Relaxed structures: Os(0001) on Si-ended La2SiO5(010) (X1 oxyorthosilicate structure)

The metal film is strained to fit the substrate, and the learned potential PET-MAD placed it. DFT then relaxed the substrate's upper half and the film's two nearest planes, with the rest of the film rigid.

The substrate's slab alone (16 La, 40 O and 8 Si atoms), relaxed in r2SCAN+rVV10:
64
Lattice="7.0313 0 0 -2.9526 8.806 0 0 0 33.8326" pbc="T T F"
O 0.144 1.628 5.527
O 2.552 3.244 5.532
La 0.231 4.058 5.5
O -1.67 5.213 5.526
La 2.354 1.111 5.811
O 1.194 8.275 6.487
La 3.935 4.529 7.015
O 1.504 5.578 7.096
La 5.957 1.136 7.429
O -0.82 3.433 7.473
Si 1.456 7.134 7.601
O 3.751 1.999 7.805
O 1.385 1.006 8.055
O 2.86 7.541 8.376
O 0.318 7.122 8.813
Si 2.566 1.809 8.922
La 0.106 4.657 9.191
O 4.874 5.478 9.228
O 2.184 3.332 9.354
La -1.948 7.829 9.542
O 6.316 0.836 10.131
O 2.873 0.88 10.206
La 1.556 7.848 10.911
O -1.085 3.371 11.02
La 3.622 4.504 10.999
O 1.389 5.478 11.103
Si 6.129 1.794 11.424
O 3.756 7.014 11.508
O -0.803 7.628 11.762
O 4.873 1.211 12.289
O 0.327 1.808 12.521
Si -2.057 7.032 12.609
O 2.734 3.41 12.951
La 0.473 4.354 12.979
O 5.165 5.468 13.024
La 2.556 1.003 13.065
O 1.086 7.896 13.874
O -2.345 7.957 13.887
La 6.095 1.169 14.708
O -0.76 3.549 14.778
La 3.978 4.199 14.82
O 1.842 5.49 14.828
O 1.432 1.222 15.223
Si 1.475 7.051 15.185
O 3.874 1.734 15.384
O 2.649 7.841 16.028
Si 2.523 1.703 16.309
O 0.286 6.891 16.323
La -1.978 7.527 16.286
O 4.866 5.234 16.797
O 2.473 3.22 16.885
La 0.281 4.438 16.917
O -0.358 1.972 17.078
O 2.416 0.588 17.518
O 2.046 5.594 18.454
La 1.676 7.942 18.465
O -2.649 8.024 18.465
La 3.792 4.283 18.63
Si -0.63 2.097 18.683
O -0.846 3.71 18.923
Si 1.508 0.203 18.973
O 5.075 1.323 19.141
O 0.791 1.597 19.444
O -0.289 8.269 19.76

The substrate's slab alone (16 La, 40 O and 8 Si atoms), relaxed in r2SCAN+rVV10:
64
Lattice="7.0313 0 0 -2.9526 8.806 0 0 0 33.8326" pbc="T T F"
O 0.144 1.628 5.527
O 2.552 3.244 5.532
La 0.231 4.058 5.5
O -1.67 5.213 5.526
La 2.354 1.111 5.811
O 1.194 8.275 6.487
La 3.935 4.529 7.015
O 1.504 5.578 7.096
La 5.957 1.136 7.429
O -0.82 3.433 7.473
Si 1.456 7.134 7.601
O 3.751 1.999 7.805
O 1.385 1.006 8.055
O 2.86 7.541 8.376
O 0.318 7.122 8.813
Si 2.566 1.809 8.922
La 0.106 4.657 9.191
O 4.874 5.478 9.228
O 2.184 3.332 9.354
La -1.948 7.829 9.542
O 6.316 0.836 10.131
O 2.873 0.88 10.206
La 1.556 7.848 10.911
O -1.085 3.371 11.02
La 3.622 4.504 10.999
O 1.389 5.478 11.103
Si 6.129 1.794 11.424
O 3.756 7.014 11.508
O -0.803 7.628 11.762
O 4.873 1.211 12.289
O 0.327 1.808 12.521
Si -2.057 7.032 12.609
O 2.737 3.406 12.946
La 0.471 4.35 12.976
O 5.164 5.467 13.023
La 2.561 1.004 13.056
O 1.094 7.897 13.86
O -2.345 7.958 13.886
La 6.091 1.167 14.703
O -0.768 3.549 14.776
La 3.973 4.194 14.817
O 1.836 5.488 14.814
O 1.428 1.227 15.206
Si 1.47 7.05 15.172
O 3.869 1.726 15.393
O 2.642 7.838 16.022
Si 2.507 1.7 16.305
O 0.277 6.893 16.306
La -1.99 7.525 16.281
O 4.854 5.231 16.797
O 2.46 3.217 16.881
La 0.273 4.441 16.915
O -0.345 1.969 17.07
O 2.379 0.584 17.51
O 2.036 5.598 18.441
La 1.659 7.945 18.45
O -2.672 8.008 18.465
La 3.776 4.278 18.614
Si -0.644 2.101 18.667
O -0.834 3.717 18.907
Si 1.484 0.193 18.97
O 5.03 1.357 19.087
O 0.753 1.575 19.453
O -0.296 8.275 19.747

The strained film alone (40 Os atoms), relaxed in r2SCAN+rVV10:
40
Lattice="7.0313 0 0 -2.9526 8.806 0 0 0 33.8326" pbc="T T F"
Os 4.077 0.548 21.823
Os -0.437 1.428 21.823
Os 2.08 2.309 21.823
Os 4.597 3.189 21.823
Os 0.083 4.07 21.823
Os 2.6 4.951 21.823
Os -1.914 5.831 21.823
Os 0.603 6.712 21.823
Os 3.121 7.592 21.823
Os -1.393 8.473 21.823
Os 2.568 0.841 23.942
Os 5.085 1.722 23.942
Os 0.571 2.603 23.942
Os 3.089 3.483 23.942
Os -1.425 4.364 23.942
Os 1.092 5.244 23.942
Os 3.609 6.125 23.942
Os -0.905 7.006 23.942
Os 1.612 7.886 23.942
Os -2.902 8.767 23.942
Os 4.08 0.553 26.117
Os -0.434 1.434 26.117
Os 2.083 2.314 26.117
Os 4.6 3.195 26.117
Os 0.086 4.076 26.117
Os 2.604 4.956 26.117
Os -1.91 5.837 26.117
Os 0.607 6.718 26.117
Os 3.124 7.598 26.117
Os -1.39 8.479 26.117
Os 2.575 0.847 28.273
Os 5.093 1.727 28.273
Os 0.578 2.608 28.273
Os 3.096 3.489 28.273
Os -1.418 4.369 28.273
Os 1.099 5.25 28.273
Os 3.616 6.13 28.273
Os -0.898 7.011 28.273
Os 1.619 7.892 28.273
Os -2.895 8.772 28.273
